Relaxed structures: Pnma SrZrO3(010) on Fm-3m MgO(100)

1 cell of SrZrO3(010) on 4 of MgO(100), with [100] along [011]; the film is strained by +2.4% and +1.6% in the plane and −1.0% along its normal. The learned potential PET-MAD placed the film on the substrate, for up to three pairs of terminations. DFT then relaxed up to 6 Å on each side of the interface, with the rest of the substrate held and the rest of the film rigid, and the same atoms of each slab alone.

The interface (36 Mg, 66 O, 10 Sr and 10 Zr atoms), relaxed in r2SCAN+rVV10:
122
Lattice="5.9181 0 0 0 5.9181 0 0 0 50.4" pbc="T T F"
Mg 2.956 0 6.594
Mg 5.915 0 6.594
O 1.477 1.479 6.578
O 4.436 1.479 6.578
Mg 2.956 2.959 6.594
Mg 5.915 2.959 6.594
O 1.477 4.438 6.578
O 4.436 4.438 6.578
O 2.956 -0.001 8.701
O 5.915 -0.001 8.701
Mg 1.477 1.479 8.682
Mg 4.436 1.479 8.682
O 2.956 2.958 8.701
O 5.915 2.958 8.701
Mg 1.477 4.438 8.682
Mg 4.436 4.438 8.682
Mg 2.957 0 10.777
Mg 5.916 0 10.777
O 1.478 1.479 10.794
O 4.437 1.479 10.794
Mg 2.957 2.959 10.777
Mg 5.916 2.959 10.777
O 1.478 4.438 10.794
O 4.437 4.438 10.794
O 0 0 12.877
O 2.959 0 12.877
Mg 1.48 1.48 12.877
Mg 4.439 1.48 12.877
O 0 2.959 12.877
O 2.959 2.959 12.877
Mg 1.48 4.439 12.877
Mg 4.439 4.439 12.877
Mg 0 0 14.969
Mg 2.959 0 14.969
O 1.48 1.48 14.969
O 4.439 1.48 14.969
Mg 0 2.959 14.969
Mg 2.959 2.959 14.969
O 1.48 4.439 14.969
O 4.439 4.439 14.969
O 0 0 17.061
O 2.959 0 17.061
Mg 1.48 1.48 17.061
Mg 4.439 1.48 17.061
O 0 2.959 17.061
O 2.959 2.959 17.061
Mg 1.48 4.439 17.061
Mg 4.439 4.439 17.061
Mg 0 0 19.16
Mg 2.959 0 19.16
O 1.48 1.481 19.157
O 4.439 1.481 19.161
Mg 0 2.959 19.161
Mg 2.959 2.959 19.161
O 1.48 4.438 19.161
O 4.439 4.438 19.157
Mg 4.439 1.479 21.243
Mg 1.48 4.439 21.243
O 0 0 21.258
O 2.959 0 21.258
Mg 1.48 1.479 21.267
O 0 2.959 21.269
O 2.959 2.959 21.269
Mg 4.439 4.439 21.267
O 1.48 1.464 23.274
O 4.439 4.454 23.274
Mg 2.961 0.001 23.376
Mg 0.001 2.961 23.398
Mg 2.96 2.957 23.398
Mg 0.002 5.917 23.378
O 4.438 1.457 23.486
O 1.48 4.461 23.487
O 2.955 2.956 25.501
O 5.915 2.962 25.498
Zr 4.458 1.512 25.689
Zr 1.499 4.408 25.689
O 0.008 0.006 25.785
O 2.968 5.912 25.788
Sr 1.543 1.478 27.533
Sr 4.51 4.443 27.533
O 4.379 1.883 27.666
O 1.405 4.035 27.666
O 0.191 0.192 29.365
O 3.15 5.723 29.353
Zr 4.403 1.467 29.696
Zr 1.448 4.454 29.696
O 2.776 2.779 29.993
O 5.737 3.135 30.003
O 4.538 1.024 31.707
Sr 1.294 1.509 31.707
Sr 4.256 4.418 31.706
O 1.607 4.889 31.708
O 2.757 2.767 33.43
O 5.721 3.149 33.415
Zr 4.432 1.482 33.737
Zr 1.472 4.441 33.737
O 0.186 0.195 34.043
O 3.142 5.731 34.057
Sr 1.653 1.454 35.766
O 4.324 1.939 35.767
O 1.341 3.993 35.767
Sr 4.606 4.464 35.767
O 0.187 0.195 37.489
O 3.144 5.73 37.477
Zr 4.431 1.482 37.796
Zr 1.473 4.441 37.796
O 2.759 2.769 38.102
O 5.721 3.15 38.118
O 4.548 1.028 39.81
Sr 1.292 1.502 39.788
Sr 4.252 4.424 39.788
O 1.601 4.894 39.809
O 2.7 2.726 41.563
O 5.659 3.196 41.561
Zr 4.465 1.465 41.888
Zr 1.508 4.459 41.887
O 0.236 0.246 42.159
O 3.199 5.673 42.162
Sr 1.733 1.628 43.672
Sr 4.694 4.297 43.669
O 4.221 1.918 43.85
O 1.264 4.007 43.851

The strained slab of Pnma SrZrO3(010) alone (30 O, 10 Sr and 10 Zr atoms), relaxed in r2SCAN+rVV10:
50
Lattice="5.9181 0 0 0 5.9181 0 0 0 32" pbc="T T F"
O 5.903 2.974 6.802
O 2.945 2.954 6.88
Zr 4.448 1.549 7.081
Zr 1.476 4.376 7.082
O 0.007 0.015 7.276
O 2.965 5.912 7.29
Sr 1.501 1.435 8.864
Sr 4.473 4.495 8.86
O 4.459 1.908 9.008
O 1.395 4.015 9.008
O 0.154 0.157 10.727
O 3.11 5.767 10.693
Zr 4.397 1.473 11.053
Zr 1.435 4.451 11.053
O 2.808 2.812 11.354
O 5.77 3.106 11.393
O 4.539 1.025 13.054
Sr 1.295 1.51 13.055
Sr 4.258 4.419 13.053
O 1.609 4.89 13.055
O 2.758 2.769 14.777
O 5.722 3.15 14.762
Zr 4.433 1.483 15.084
Zr 1.473 4.442 15.084
O 0.188 0.196 15.39
O 3.143 5.733 15.405
Sr 1.654 1.455 17.113
O 4.325 1.94 17.114
O 1.342 3.994 17.114
Sr 4.607 4.465 17.114
O 0.189 0.196 18.837
O 3.145 5.731 18.824
Zr 4.433 1.483 19.143
Zr 1.474 4.442 19.143
O 2.76 2.77 19.45
O 5.722 3.151 19.465
Sr 1.293 1.503 21.135
Sr 4.253 4.425 21.135
O 4.549 1.03 21.157
O 1.602 4.895 21.157
O 2.701 2.727 22.91
O 5.66 3.197 22.909
Zr 4.466 1.466 23.235
Zr 1.51 4.46 23.234
O 0.238 0.247 23.506
O 3.2 5.674 23.509
Sr 1.734 1.629 25.019
Sr 4.696 4.298 25.016
O 4.222 1.919 25.197
O 1.266 4.008 25.198

The interface (36 Mg, 66 O, 10 Sr and 10 Zr atoms), relaxed in r2SCAN+rVV10:
122
Lattice="5.9181 0 0 0 5.9181 0 0 0 51.2" pbc="T T F"
Mg 2.956 0 6.801
Mg 5.915 0 6.801
O 1.477 1.479 6.785
O 4.436 1.479 6.785
Mg 2.956 2.959 6.801
Mg 5.915 2.959 6.801
O 1.477 4.438 6.785
O 4.436 4.438 6.785
O 2.956 -0.001 8.908
O 5.915 -0.001 8.908
Mg 1.477 1.479 8.889
Mg 4.436 1.479 8.889
O 2.956 2.958 8.908
O 5.915 2.958 8.908
Mg 1.477 4.438 8.889
Mg 4.436 4.438 8.889
Mg 2.957 0 10.984
Mg 5.916 0 10.984
O 1.478 1.479 11.001
O 4.437 1.479 11.001
Mg 2.957 2.959 10.984
Mg 5.916 2.959 10.984
O 1.478 4.438 11.001
O 4.437 4.438 11.001
O 0 0 13.084
O 2.959 0 13.084
Mg 1.48 1.48 13.084
Mg 4.439 1.48 13.084
O 0 2.959 13.084
O 2.959 2.959 13.084
Mg 1.48 4.439 13.084
Mg 4.439 4.439 13.084
Mg 0 0 15.176
Mg 2.959 0 15.176
O 1.48 1.48 15.176
O 4.439 1.48 15.176
Mg 0 2.959 15.176
Mg 2.959 2.959 15.176
O 1.48 4.439 15.176
O 4.439 4.439 15.176
O 0 0 17.268
O 2.959 0 17.268
Mg 1.48 1.48 17.268
Mg 4.439 1.48 17.268
O 0 2.959 17.268
O 2.959 2.959 17.268
Mg 1.48 4.439 17.268
Mg 4.439 4.439 17.268
O 1.48 1.477 19.372
O 4.438 1.481 19.373
Mg 0.002 2.959 19.379
Mg 2.957 2.959 19.354
O 1.479 4.44 19.367
O 4.439 4.436 19.367
Mg 2.961 5.917 19.379
Mg 5.916 5.917 19.354
O 2.952 2.969 21.446
O 5.912 5.908 21.446
Mg 1.48 1.471 21.483
Mg 4.437 1.487 21.483
O 0.007 2.966 21.476
Mg 1.478 4.445 21.472
Mg 4.439 4.43 21.474
O 2.966 5.908 21.477
Mg 2.931 2.97 23.395
Mg 5.889 5.911 23.395
O 1.483 1.452 23.615
O 4.435 1.505 23.621
O 4.438 4.411 23.714
O 1.473 4.464 23.726
Mg 3.005 0.027 23.923
Mg 0.046 2.919 23.926
O 3.097 0.303 26.038
O 0.136 2.59 26.037
Sr 0.623 0.052 26.253
Sr 3.577 2.795 26.252
O 2.078 4.152 27.791
O 5.039 4.642 27.805
Zr 0.394 2.932 28.028
Zr 3.354 5.851 28.028
O 1.602 1.217 28.323
O 4.561 1.656 28.324
Sr 3.14 2.897 30.115
O 0.46 3.357 30.093
O 3.403 5.432 30.092
Sr 0.183 5.89 30.119
O 1.633 1.241 31.806
O 4.597 1.623 31.791
Zr 0.348 2.915 32.113
Zr 3.308 5.874 32.112
O 2.018 4.205 32.433
O 4.981 4.587 32.418
O 3.199 0.413 34.142
O 0.217 2.467 34.142
Sr 3.482 2.938 34.142
Sr 0.529 5.846 34.142
O 2.02 4.204 35.852
O 4.982 4.587 35.865
Zr 0.349 2.915 36.172
Zr 3.307 5.874 36.172
O 1.635 1.243 36.478
O 4.597 1.623 36.493
Sr 3.132 2.892 38.2
O 0.483 3.363 38.202
O 3.414 5.416 38.201
Sr 0.17 5.901 38.202
O 1.633 1.241 39.924
O 4.597 1.623 39.909
Zr 0.307 2.929 40.209
Zr 3.264 5.861 40.208
O 2.019 4.201 40.546
O 4.98 4.587 40.526
O 3.278 0.366 42.252
O 0.287 2.503 42.252
Sr 3.354 2.954 42.4
Sr 0.394 5.839 42.393
O 1.835 4.376 43.977
O 4.795 4.411 43.983
Zr 3.319 0.016 44.181
Zr 0.354 2.855 44.18
O 1.801 1.416 44.395
O 4.76 1.454 44.425

The strained slab of Pnma SrZrO3(010) alone (30 O, 10 Sr and 10 Zr atoms), relaxed in r2SCAN+rVV10:
50
Lattice="5.9181 0 0 0 5.9181 0 0 0 32" pbc="T T F"
O 3.105 0.382 6.819
O 0.147 2.472 6.819
Sr 0.613 0.092 7.006
Sr 3.572 2.762 7.005
O 2.084 4.136 8.509
O 5.042 4.636 8.513
Zr 0.39 2.924 8.781
Zr 3.349 5.848 8.781
O 1.582 1.193 9.103
O 4.541 1.661 9.103
Sr 3.132 2.885 10.881
O 0.466 3.357 10.851
O 3.413 5.416 10.85
Sr 0.173 5.888 10.884
O 4.597 1.616 12.55
O 1.633 1.234 12.565
Zr 0.348 2.908 12.871
Zr 3.308 5.867 12.871
O 2.018 4.198 13.192
O 4.981 4.58 13.177
O 3.199 0.406 14.901
O 0.217 2.46 14.901
Sr 3.482 2.931 14.901
Sr 0.529 5.839 14.901
O 2.02 4.197 16.611
O 4.982 4.58 16.624
Zr 0.349 2.908 16.931
Zr 3.307 5.867 16.931
O 1.635 1.236 17.237
O 4.597 1.617 17.252
Sr 3.132 2.885 18.959
O 0.483 3.356 18.96
O 3.414 5.409 18.96
Sr 0.17 5.894 18.96
O 1.633 1.234 20.683
O 4.597 1.616 20.668
Zr 0.307 2.923 20.967
Zr 3.264 5.854 20.967
O 2.019 4.195 21.305
O 4.98 4.58 21.285
O 3.278 0.359 23.011
O 0.287 2.496 23.011
Sr 3.354 2.947 23.159
Sr 0.394 5.832 23.152
O 1.835 4.369 24.736
O 4.795 4.404 24.742
Zr 3.319 0.009 24.939
Zr 0.354 2.848 24.939
O 1.801 1.409 25.154
O 4.76 1.447 25.183
